Relaxed surfaces of Ca5P8 (C2/m)

Miller indices refer to the conventional cell with roughly a = 6.9 Å, b = 11.9 Å, c = 7.5 Å, beta = 108.2°. A slab's termination, or an adsorbate's site, needn't be the most stable one. Unless it was free, the lattice is the bulk crystal's, which may come from another functional.

A (131) slab (20 Ca and 32 P atoms), relaxed in r2SCAN+rVV10:
52
Lattice="9.3055 0 0 4.2856 10.7978 0 0 0 24.8974" pbc="T T F"
P 8.745 6.308 7.946
P 6.695 0.806 7.978
P 12.548 8.25 8.002
Ca 3.841 1.785 8.137
Ca 11.346 5.367 8.103
P 6.853 10.001 8.138
P 12.557 10.291 8.132
P 1.034 2.484 8.159
Ca 7.698 3.699 8.198
Ca 6.079 7.171 8.242
Ca 9.64 8.905 8.215
P 4.808 4.47 8.284
P 0.959 0.457 8.773
P 4.245 4.192 10.361
P 0.272 0.133 10.848
Ca 8.943 6.355 10.835
P 2.541 5.401 10.933
Ca 6.766 1.005 11.016
P 4.054 2.12 10.964
Ca 3.45 8.186 11.03
Ca 7.252 9.969 10.997
Ca 1.213 2.845 11.065
P 7.654 3.77 11.094
P 6.126 7.105 11.142
P 9.975 9.081 11.174
P 5.971 5.022 11.659
P 9.371 8.774 13.238
P 5.367 4.715 13.723
Ca 0.538 0.153 13.832
P 9.216 6.691 13.756
P 7.688 10.026 13.803
P 7.002 0.878 13.933
Ca 4.291 1.993 13.881
Ca 8.091 3.827 13.901
Ca 2.587 5.61 13.867
P 1.479 2.865 14.05
P 3.496 8.395 13.965
Ca 6.399 7.441 14.062
P 11.098 9.604 14.536
P 10.098 2.541 16.124
P 10.534 9.326 16.613
P 0.717 0.514 16.739
Ca 5.702 4.891 16.682
Ca 9.263 6.625 16.656
Ca 7.645 10.097 16.699
Ca 7.215 1.213 16.76
P 2.785 3.505 16.766
P 8.489 3.795 16.759
Ca 3.996 8.429 16.795
P 4.362 2.192 16.919
P 2.794 5.546 16.895
P 6.597 7.488 16.952

A (10-1) slab (20 Ca and 32 P atoms), relaxed in r2SCAN+rVV10:
52
Lattice="8.4263 0 0 0 11.8572 0 0 0 24.9893" pbc="T T F"
P 6.296 5.929 7.944
P 2.009 1.858 8.025
P 2.009 10 8.025
P 1.127 0 8.148
Ca 4.324 3.976 8.106
Ca 4.324 7.881 8.106
P 6.435 1.814 8.191
Ca 8.332 4.026 8.222
Ca 8.332 7.832 8.222
P 6.435 10.044 8.191
Ca 4.247 0 8.316
P 2.186 5.929 8.307
P 7.363 0 8.84
P 2.815 5.929 10.366
P 8.086 0 10.903
Ca 6.123 5.929 10.853
Ca 6.074 2.112 11.041
P 3.842 4.112 10.96
P 3.842 7.745 10.96
Ca 6.074 9.746 11.041
Ca 1.853 1.968 11.072
P 8.33 4.098 11.132
P 8.33 7.76 11.132
Ca 1.853 9.889 11.072
P 4.025 0 11.244
P 0.918 5.929 11.686
P 4.674 0 13.304
P 1.566 5.929 13.745
P 5.687 1.831 13.857
Ca 7.943 3.817 13.949
Ca 3.738 3.96 13.917
Ca 3.738 7.897 13.917
Ca 7.943 8.04 13.949
P 5.687 10.026 13.857
P 1.749 1.817 14.029
P 1.749 10.041 14.029
Ca 7.894 0 14.136
P 5.931 5.929 14.086
P 2.776 0 14.623
P 6.654 5.929 16.149
P 3.405 0 16.683
Ca 1.344 5.929 16.674
Ca 5.685 1.903 16.767
P 7.583 4.115 16.798
P 4.464 5.929 16.841
P 7.583 7.742 16.798
Ca 5.685 9.954 16.767
Ca 1.267 1.952 16.883
Ca 1.267 9.905 16.883
P 7.722 0 17.046
P 3.583 4.071 16.964
P 3.583 7.786 16.964

A (010) slab (10 Ca and 16 P atoms), relaxed in r2SCAN+rVV10:
26
Lattice="6.8845 0 0 -2.3224 7.0845 0 0 0 25.1132" pbc="T T F"
P 1.015 1.722 7.701
Ca -1.161 3.542 7.723
P 3.547 5.363 7.701
Ca 3.442 0 7.884
P 0.042 1.15 9.522
Ca 2.281 3.542 9.507
P 4.52 5.934 9.522
P 4.813 1.711 9.637
P -0.251 5.373 9.637
P 1.061 1.705 11.367
P 3.501 5.379 11.367
Ca 3.442 0 11.63
Ca -1.161 3.542 11.733
Ca 2.281 3.542 13.38
Ca 0 0 13.483
P 4.504 1.705 13.746
P 0.058 5.379 13.746
P 1.371 1.711 15.476
P 3.191 5.373 15.476
P 3.484 1.15 15.591
Ca -1.161 3.542 15.607
P 1.078 5.934 15.591
Ca 0 0 17.229
P 4.457 1.722 17.413
Ca 2.281 3.542 17.39
P 0.105 5.363 17.413

A (11-2) slab (15 Ca and 24 P atoms), relaxed in r2SCAN+rVV10:
39
Lattice="6.8555 0 0 -1.1079 12.173 0 0 0 24.7558" pbc="T T F"
P -0.112 9.548 7.549
Ca 0.837 6.797 7.915
P 2.38 4.366 8.089
P 5.75 11.321 8.16
Ca 3.369 1.596 8.444
P 3.637 11.205 8.552
Ca 4.653 8.569 9.137
P 5.504 5.802 9.275
P 1.033 0.504 9.558
Ca 0.088 3.31 9.607
P 3.411 5.455 9.61
Ca 1.278 10.089 9.958
P 2.367 7.262 10.247
P 4.507 2.381 10.946
Ca 4.56 11.8 11.216
P 3.442 4.191 11.55
P 5.887 9.229 11.686
Ca 0.027 6.473 11.835
P 1.369 3.868 12.095
Ca 2.311 1.176 12.378
P 2.146 10.657 12.661
Ca 3.488 8.052 12.921
P 4.484 5.296 13.07
P 0.073 10.334 13.206
Ca 5.811 2.725 13.54
P -0.991 12.144 13.81
P 1.148 7.263 14.509
Ca 2.237 4.436 14.798
P 0.105 9.07 15.146
Ca 3.427 11.215 15.148
P 3.59 1.848 15.198
P 4.867 8.723 15.481
Ca 5.718 5.955 15.619
P -0.122 3.319 16.204
Ca 1.254 0.756 16.312
P 4.621 3.204 16.596
P 1.135 10.159 16.667
Ca 2.679 7.728 16.84
P 3.627 4.976 17.206
